Relaxed structures from a DFT study of Ga on Si's site at the 30° Shockley partial in Si (Fd-3m)

They can include metastable forms and reference structures, such as a clean host or a free molecule. Learned potentials proposed many of the starting structures, and made any amorphous part.

The defect in the dipole's cell (GaSi575, charge +1), relaxed in r2SCAN:
576
Lattice="20.5541 -18.8822 0.9265 19.5229 18.8822 -0.7957 0 0 15.3992" pbc="T T T"
Si 11.99 9.032 -0.321
Si 27.569 9.823 -0.262
Si 16.498 5.891 -0.154
Si 25.386 6.669 -0.173
Si 25.363 9.019 -0.185
Si 14.229 9.814 -0.207
Si 14.253 12.184 -0.188
Si 16.55 3.533 -0.085
Si 23.229 3.529 -0.07
Si 23.174 5.883 -0.125
Si 18.724 6.669 -0.126
Si 18.705 9.028 -0.143
Si 20.929 9.808 -0.139
Si 20.937 12.167 -0.112
Si 16.494 12.959 -0.126
Si 23.157 12.951 -0.137
Si 16.554 15.323 -0.052
Si 23.193 15.308 -0.071
Si 21.02 2.742 -0.046
Si 18.797 16.112 -0.026
Si 12.378 -0.41 0.14
Si 18.914 -0.396 0.083
Si 14.55 0.39 0.069
Si 21.12 0.387 0.063
Si 12.422 -2.778 0.267
Si 25.76 -2.746 0.254
Si 28.085 -6.662 0.403
Si 10.288 -6.035 0.438
Si 10.283 -3.726 0.435
Si 30.323 -3.45 0.445
Si 30.318 -5.839 0.502
Si 8.048 -6.727 0.554
Si 5.877 -2.771 0.666
Si 32.582 -2.71 0.834
Si 5.955 -0.39 0.842
Si 3.789 0.414 0.935
Si 39.558 -0.404 1.065
Si 37.363 0.395 1.109
Si 4.066 2.767 1.162
Si 6.333 3.534 1.24
Si 32.766 -0.375 1.31
Si 6.378 5.898 1.319
Si 33.119 3.625 1.449
Si 33.133 5.959 1.504
Si 8.626 6.65 1.518
Si 28.706 6.712 1.615
Si 28.69 9.051 1.635
Si 10.874 9.842 1.577
Si 9.185 -0.623 1.714
Si 10.949 2.696 1.679
Si 30.917 2.86 1.67
Si 13.135 5.882 1.678
Si 26.508 5.893 1.741
Si 15.354 9.034 1.731
Si 24.254 9.8 1.748
Si 13.173 3.518 1.761
Si 26.554 3.539 1.793
Si 19.842 5.883 1.808
Si 15.365 6.67 1.756
Si 22.06 6.664 1.799
Si 22.037 9.019 1.784
Si 17.586 9.813 1.777
Si 24.253 12.15 1.771
Si 17.603 12.175 1.804
Si 19.833 12.956 1.82
Si 24.481 0.39 1.942
Si 17.679 2.746 1.862
Si 24.353 2.744 1.855
Si 19.898 3.527 1.868
Si 19.886 15.315 1.894
Si 22.112 16.109 1.876
Si 15.595 -0.399 2.042
Si 22.274 -0.399 1.979
Si 28.82 -0.378 1.957
Si 11.245 0.37 2.037
Si 17.801 0.392 2.005
Si 17.966 -16.117 2.101
Si 20.189 -15.318 2.078
Si 20.178 -3.533 2.115
Si 15.725 -2.754 2.13
Si 22.396 -2.752 2.12
Si 20.245 -12.959 2.157
Si 15.824 -12.156 2.214
Si 22.473 -12.176 2.17
Si 15.825 -9.806 2.239
Si 22.489 -9.816 2.201
Si 18.041 -9.025 2.199
Si 24.721 -9.038 2.246
Si 18.017 -6.67 2.185
Si 24.709 -6.676 2.224
Si 13.571 -5.907 2.247
Si 20.235 -5.889 2.173
Si 13.526 -3.552 2.194
Si 26.901 -3.527 2.222
Si 26.939 -5.89 2.302
Si 9.169 -2.882 2.326
Si 29.123 -2.705 2.301
Si 30.876 0.604 2.316
Si 29.2 -9.85 2.401
Si 11.389 -9.067 2.355
Si 11.375 -6.728 2.373
Si 31.447 -6.658 2.46
Si 6.942 -5.956 2.497
Si 6.96 -3.617 2.542
Si 33.696 -5.904 2.657
Si 33.738 -3.539 2.734
Si 7.257 0.369 2.692
Si 36.004 -2.769 2.804
Si 2.722 -0.405 2.853
Si 0.531 0.404 2.909
Si 36.272 -0.412 3.022
Si 34.096 0.379 3.135
Si 7.478 2.709 3.148
Si 34.195 2.76 3.324
Si 32.027 6.725 3.442
Si 9.748 3.435 3.535
Si 9.752 5.827 3.476
Si 11.99 9.031 3.53
Si 29.798 3.712 3.554
Si 29.789 6.022 3.554
Si 11.987 6.65 3.577
Si 14.228 9.814 3.646
Si 27.583 9.81 3.586
Si 14.317 2.738 3.727
Si 27.657 2.767 3.723
Si 16.493 5.886 3.697
Si 23.183 5.883 3.722
Si 18.72 6.667 3.724
Si 25.395 6.673 3.673
Si 18.704 9.027 3.705
Si 25.369 9.024 3.663
Si 20.929 9.809 3.71
Si 14.249 12.184 3.67
Si 20.943 12.168 3.735
Si 16.49 12.958 3.73
Si 23.166 12.952 3.71
Si 21.027 2.744 3.802
Si 16.543 3.527 3.766
Si 23.237 3.528 3.778
Si 16.543 15.32 3.809
Si 23.216 15.311 3.774
Si 18.783 16.109 3.83
Si 18.955 -0.394 3.92
Si 25.518 -0.399 3.92
Si 14.439 0.387 3.95
Si 21.16 0.389 3.9
Si 27.689 0.399 3.853
Si 21.278 -16.112 4
Si 16.879 -15.318 4.047
Si 23.519 -15.318 4.019
Si 19.056 -2.749 4.03
Si 12.226 -0.428 4.046
Si 16.92 -12.96 4.121
Si 23.579 -12.959 4.098
Si 19.138 -12.173 4.09
Si 19.148 -9.814 4.12
Si 21.371 -9.033 4.122
Si 21.351 -6.675 4.107
Si 16.904 -5.892 4.11
Si 23.576 -5.897 4.134
Si 16.848 -3.538 4.055
Si 23.523 -3.54 4.068
Si 12.415 -2.774 4.124
Si 25.743 -2.746 4.109
Si 25.82 -12.184 4.161
Si 25.845 -9.817 4.184
Si 14.715 -9.029 4.173
Si 14.693 -6.679 4.161
Si 12.508 -9.828 4.257
Si 28.084 -9.038 4.3
Si 28.091 -6.658 4.252
Si 10.245 -5.915 4.294
Si 30.329 -5.838 4.348
Si 10.224 -3.554 4.298
Si 30.342 -3.45 4.287
Si 8.045 -6.726 4.406
Si 5.919 -2.79 4.508
Si 6.135 -0.429 4.63
Si 32.625 -2.729 4.655
Si 3.927 0.395 4.74
Si 30.924 0.611 4.759
Si 39.487 -0.405 4.946
Si 32.983 -0.402 5.044
Si 37.287 0.397 5.013
Si 4.085 2.758 5.002
Si 6.347 3.523 5.074
Si 6.386 5.891 5.16
Si 33.133 3.61 5.268
Si 33.141 5.948 5.339
Si 30.931 2.866 5.394
Si 8.632 6.648 5.363
Si 10.873 9.843 5.428
Si 10.921 2.682 5.544
Si 13.126 5.87 5.531
Si 28.697 6.722 5.514
Si 28.687 9.059 5.509
Si 13.158 3.502 5.615
Si 26.544 3.546 5.645
Si 26.5 5.899 5.599
Si 15.36 6.66 5.606
Si 22.062 6.664 5.645
Si 15.354 9.024 5.579
Si 22.037 9.018 5.632
Si 17.586 9.806 5.626
Si 24.253 9.797 5.598
Si 24.249 12.146 5.625
Si 28.975 -0.361 5.709
Si 17.684 2.748 5.709
Si 24.345 2.746 5.714
Si 19.901 3.529 5.715
Si 19.844 5.885 5.655
Si 17.608 12.168 5.651
Si 19.838 12.954 5.667
Si 19.893 15.313 5.736
Si 22.121 16.109 5.715
Si 15.631 -0.399 5.848
Si 17.828 0.394 5.826
Si 24.437 0.391 5.839
Si 20.18 -15.318 5.936
Si 22.242 -0.401 5.859
Si 17.953 -16.117 5.962
Si 20.238 -12.959 6.01
Si 22.467 -12.173 6.023
Si 18.04 -9.026 6.05
Si 18.014 -6.672 6.038
Si 20.231 -5.891 6.026
Si 13.533 -3.555 6.043
Si 20.174 -3.535 5.968
Si 15.73 -2.754 5.972
Si 22.389 -2.754 5.974
Si 11.091 0.35 5.986
Si 15.828 -12.157 6.059
Si 15.825 -9.807 6.088
Si 22.488 -9.812 6.051
Si 24.721 -9.033 6.097
Si 24.714 -6.67 6.073
Si 13.576 -5.909 6.09
Si 26.948 -5.88 6.148
Si 26.915 -3.513 6.066
Si 29.151 -2.693 6.137
Si 11.387 -9.065 6.185
Si 11.378 -6.728 6.177
Si 29.201 -9.852 6.25
Si 31.443 -6.656 6.314
Si 9.144 -2.873 6.304
Si 6.936 -5.959 6.352
Si 6.943 -3.621 6.421
Si 33.688 -5.898 6.514
Si 33.726 -3.529 6.599
Si 2.778 -0.404 6.647
Si 7.095 0.398 6.643
Si 35.988 -2.764 6.668
Si 0.582 0.401 6.714
Si 36.151 -0.4 6.931
Si 9.143 -0.62 6.957
Si 7.449 2.727 7.018
Si 33.942 0.419 7.052
Si 34.158 2.78 7.184
Si 9.745 5.832 7.33
Si 32.032 6.713 7.286
Si 9.732 3.444 7.391
Si 29.851 3.552 7.392
Si 29.83 5.909 7.397
Si 11.983 6.65 7.427
Si 11.991 9.029 7.378
Si 27.568 9.824 7.439
Si 16.498 5.891 7.547
Si 25.384 6.67 7.528
Si 25.362 9.02 7.515
Si 14.231 9.807 7.491
Si 14.257 12.174 7.511
Si 27.84 0.417 7.643
Si 14.33 2.738 7.574
Si 27.662 2.764 7.564
Si 16.55 3.533 7.615
Si 23.228 3.531 7.631
Si 23.173 5.884 7.575
Si 18.724 6.668 7.574
Si 18.705 9.027 7.556
Si 20.929 9.807 7.56
Si 20.938 12.166 7.587
Si 23.158 12.95 7.562
Si 16.497 12.953 7.574
Si 23.193 15.307 7.628
Si 25.629 -0.396 7.736
Si 21.019 2.743 7.654
Si 16.557 15.314 7.651
Si 18.799 16.107 7.673
Si 21.29 -16.114 7.842
Si 12.378 -0.409 7.84
Si 18.913 -0.396 7.784
Si 14.55 0.39 7.769
Si 21.117 0.388 7.765
Si 16.86 -15.321 7.905
Si 23.529 -15.321 7.859
Si 23.583 -12.962 7.942
Si 19.132 -12.175 7.942
Si 16.84 -3.536 7.907
Si 23.53 -3.535 7.915
Si 19.048 -2.75 7.882
Si 16.911 -12.962 7.973
Si 25.825 -12.191 8.005
Si 19.147 -9.816 7.97
Si 25.845 -9.822 8.031
Si 14.709 -9.035 8.023
Si 21.371 -9.032 7.973
Si 14.683 -6.684 8.014
Si 21.355 -6.674 7.956
Si 16.894 -5.892 7.962
Si 23.581 -5.893 7.982
Si 12.422 -2.777 7.967
Si 25.755 -2.746 7.954
Si 12.495 -9.821 8.104
Si 28.083 -9.04 8.148
Si 28.086 -6.66 8.102
Si 10.287 -6.032 8.139
Si 10.282 -3.724 8.136
Si 30.325 -3.446 8.143
Si 30.321 -5.837 8.202
Si 8.047 -6.726 8.255
Si 5.877 -2.771 8.365
Si 32.596 -2.717 8.523
Si 5.957 -0.39 8.538
Si 3.793 0.413 8.63
Si 39.555 -0.407 8.759
Si 37.361 0.394 8.82
Si 4.066 2.766 8.861
Si 6.333 3.533 8.939
Si 32.819 -0.378 8.98
Si 6.378 5.897 9.018
Si 33.119 3.6 9.153
Si 33.136 5.941 9.195
Si 8.626 6.649 9.217
Si 28.704 6.716 9.32
Si 28.689 9.054 9.337
Si 10.874 9.84 9.276
Si 9.185 -0.622 9.413
Si 10.949 2.696 9.378
Si 30.907 2.872 9.358
Si 13.135 5.882 9.378
Si 26.507 5.895 9.442
Si 15.354 9.033 9.433
Si 24.253 9.8 9.449
Si 13.173 3.518 9.461
Si 26.553 3.542 9.496
Si 19.842 5.884 9.509
Si 15.365 6.67 9.456
Si 22.06 6.665 9.5
Si 22.037 9.019 9.484
Si 17.587 9.81 9.477
Si 24.253 12.15 9.471
Si 17.604 12.171 9.504
Si 19.834 12.954 9.52
Si 28.828 -0.381 9.645
Si 24.478 0.39 9.644
Si 17.679 2.747 9.563
Si 24.353 2.745 9.556
Si 19.897 3.528 9.569
Si 19.887 15.313 9.594
Si 22.112 16.108 9.575
Si 15.595 -0.398 9.743
Si 22.272 -0.399 9.68
Si 11.245 0.37 9.737
Si 17.8 0.393 9.706
Si 17.965 -16.12 9.804
Si 20.189 -15.32 9.779
Si 20.178 -3.534 9.815
Si 15.725 -2.753 9.83
Si 22.395 -2.753 9.82
Si 20.242 -12.962 9.856
Si 15.824 -12.162 9.914
Si 22.471 -12.178 9.869
Si 15.825 -9.811 9.938
Si 22.488 -9.818 9.9
Si 18.039 -9.027 9.898
Si 24.719 -9.039 9.945
Si 18.017 -6.672 9.884
Si 24.708 -6.677 9.923
Si 13.571 -5.906 9.946
Si 20.234 -5.89 9.873
Si 13.526 -3.551 9.894
Si 26.899 -3.528 9.918
Si 26.938 -5.891 10
Si 9.169 -2.881 10.026
Si 29.121 -2.709 9.999
Si 30.887 0.612 9.96
Si 29.199 -9.851 10.101
Si 11.389 -9.065 10.055
Si 11.375 -6.726 10.074
Si 31.446 -6.662 10.159
Si 6.942 -5.956 10.198
Si 6.96 -3.616 10.242
Si 33.697 -5.912 10.35
Si 33.742 -3.552 10.428
Si 7.256 0.369 10.391
Si 36.008 -2.775 10.507
Si 2.729 -0.405 10.546
Si 0.541 0.402 10.599
Si 36.289 -0.42 10.737
Si 34.112 0.362 10.837
Si 7.477 2.709 10.848
Si 34.198 2.746 11.032
Si 32.031 6.717 11.135
Si 9.747 3.436 11.235
Si 9.752 5.827 11.176
Si 11.99 9.032 11.23
Si 29.805 3.706 11.261
Si 29.793 6.017 11.255
Si 11.987 6.651 11.276
Si 14.227 9.817 11.346
Si 27.583 9.809 11.289
Si 14.316 2.739 11.427
Si 27.661 2.766 11.421
Si 16.493 5.887 11.398
Si 23.183 5.883 11.423
Si 18.719 6.667 11.425
Si 25.395 6.673 11.375
Si 18.704 9.027 11.406
Si 25.369 9.024 11.364
Si 20.928 9.809 11.411
Si 14.246 12.188 11.371
Si 20.943 12.169 11.436
Si 16.49 12.954 11.429
Si 23.166 12.952 11.411
Si 27.703 0.398 11.547
Si 21.027 2.744 11.502
Si 16.542 3.528 11.467
Si 23.237 3.528 11.479
Si 16.545 15.314 11.512
Si 23.215 15.311 11.474
Si 18.784 16.109 11.528
Si 18.955 -0.394 11.621
Si 25.528 -0.399 11.616
Si 14.438 0.387 11.65
Si 21.16 0.389 11.602
Si 21.279 -16.113 11.698
Si 23.519 -15.319 11.718
Si 19.057 -2.749 11.73
Si 12.225 -0.427 11.747
Si 16.88 -15.326 11.752
Si 16.92 -12.965 11.823
Si 23.578 -12.96 11.797
Si 19.137 -12.175 11.79
Si 19.147 -9.816 11.82
Si 21.37 -9.033 11.821
Si 21.351 -6.675 11.806
Si 16.904 -5.892 11.809
Si 23.577 -5.897 11.833
Si 16.848 -3.538 11.755
Si 23.525 -3.54 11.767
Si 12.414 -2.774 11.824
Si 25.745 -2.747 11.808
Si 25.819 -12.186 11.86
Si 25.843 -9.82 11.883
Si 14.715 -9.031 11.871
Si 14.694 -6.68 11.86
Si 12.51 -9.833 11.952
Si 28.082 -9.042 11.999
Si 28.087 -6.665 11.951
Si 10.245 -5.914 11.994
Si 30.323 -5.849 12.047
Si 10.223 -3.553 11.998
Si 30.334 -3.467 11.981
Si 8.045 -6.726 12.107
Si 5.918 -2.79 12.208
Si 32.612 -2.75 12.332
Si 6.135 -0.428 12.33
Si 3.927 0.395 12.438
Si 30.949 0.592 12.415
Si 39.511 -0.405 12.636
Si 32.992 -0.45 12.721
Si 37.318 0.389 12.722
Si 4.085 2.758 12.7
Si 6.347 3.523 12.773
Si 6.386 5.891 12.859
Si 33.146 3.606 12.979
Si 33.144 5.945 13.035
Si 30.949 2.841 13.089
Si 8.631 6.648 13.063
Si 10.873 9.845 13.128
Si 10.921 2.683 13.243
Si 13.125 5.872 13.231
Si 28.703 6.715 13.216
Si 28.69 9.053 13.209
Si 13.157 3.503 13.315
Si 26.548 3.543 13.345
Si 26.503 5.897 13.298
Si 15.359 6.663 13.306
Si 22.062 6.664 13.346
Si 15.352 9.028 13.28
Si 22.036 9.018 13.332
Si 17.586 9.808 13.326
Si 24.253 9.797 13.298
Si 24.249 12.147 13.325
Si 28.996 -0.362 13.396
Si 17.684 2.748 13.408
Si 24.348 2.744 13.413
Si 19.9 3.528 13.415
Si 19.844 5.884 13.356
Si 17.607 12.17 13.351
Si 19.836 12.956 13.367
Si 19.893 15.316 13.437
Si 22.121 16.11 13.415
Si 15.63 -0.399 13.547
Si 17.827 0.393 13.526
Si 24.447 0.39 13.537
Si 20.18 -15.318 13.635
Si 22.249 -0.4 13.558
Si 17.956 -16.12 13.669
Si 20.241 -12.958 13.71
Si 22.469 -12.172 13.722
Si 18.041 -9.026 13.749
Si 18.015 -6.671 13.737
Si 20.232 -5.89 13.725
Si 13.533 -3.556 13.742
Si 20.175 -3.534 13.667
Si 15.73 -2.754 13.672
Si 22.392 -2.754 13.673
Si 11.089 0.351 13.686
Si 15.829 -12.158 13.759
Si 15.826 -9.807 13.787
Si 22.489 -9.811 13.75
Si 24.722 -9.032 13.796
Si 24.715 -6.669 13.773
Si 13.576 -5.91 13.789
Si 26.949 -5.88 13.847
Si 26.919 -3.512 13.765
Si 29.155 -2.696 13.833
Si 29.201 -9.851 13.95
Si 11.389 -9.069 13.881
Si 11.378 -6.731 13.875
Si 31.442 -6.655 14.014
Si 9.143 -2.872 14.004
Si 6.936 -5.958 14.052
Si 6.942 -3.621 14.121
Si 33.685 -5.885 14.215
Si 33.72 -3.511 14.3
Si 2.782 -0.403 14.349
Si 7.092 0.398 14.344
Si 35.991 -2.754 14.359
Si 0.586 0.401 14.416
Si 36.179 -0.399 14.615
Si 9.142 -0.619 14.657
Si 7.449 2.727 14.718
Ga 33.916 0.428 14.763
Si 34.177 2.812 14.906
Si 9.745 5.833 15.03
Si 32.035 6.711 14.983
Si 9.732 3.445 15.091
Si 29.863 3.529 15.092
Si 29.837 5.893 15.096
Si 11.983 6.652 15.127
Si 27.856 0.416 15.338
Si 14.33 2.738 15.273
Si 27.667 2.761 15.263
Si 25.641 -0.396 15.434
Si 21.291 -16.113 15.541
Si 16.861 -15.297 15.604
Si 23.53 -15.321 15.558
Si 23.584 -12.962 15.641
Si 19.142 -12.163 15.642
Si 16.84 -3.536 15.606
Si 23.534 -3.533 15.615
Si 19.049 -2.751 15.581
Si 16.926 -12.945 15.675
Si 25.825 -12.191 15.705
Si 19.154 -9.807 15.671
Si 25.845 -9.823 15.731
Si 14.709 -9.036 15.722
Si 21.376 -9.027 15.673
Si 14.683 -6.684 15.713
Si 21.358 -6.669 15.656
Si 16.894 -5.892 15.661
Si 23.584 -5.89 15.682
Si 12.495 -9.823 15.802
Si 28.082 -9.041 15.848
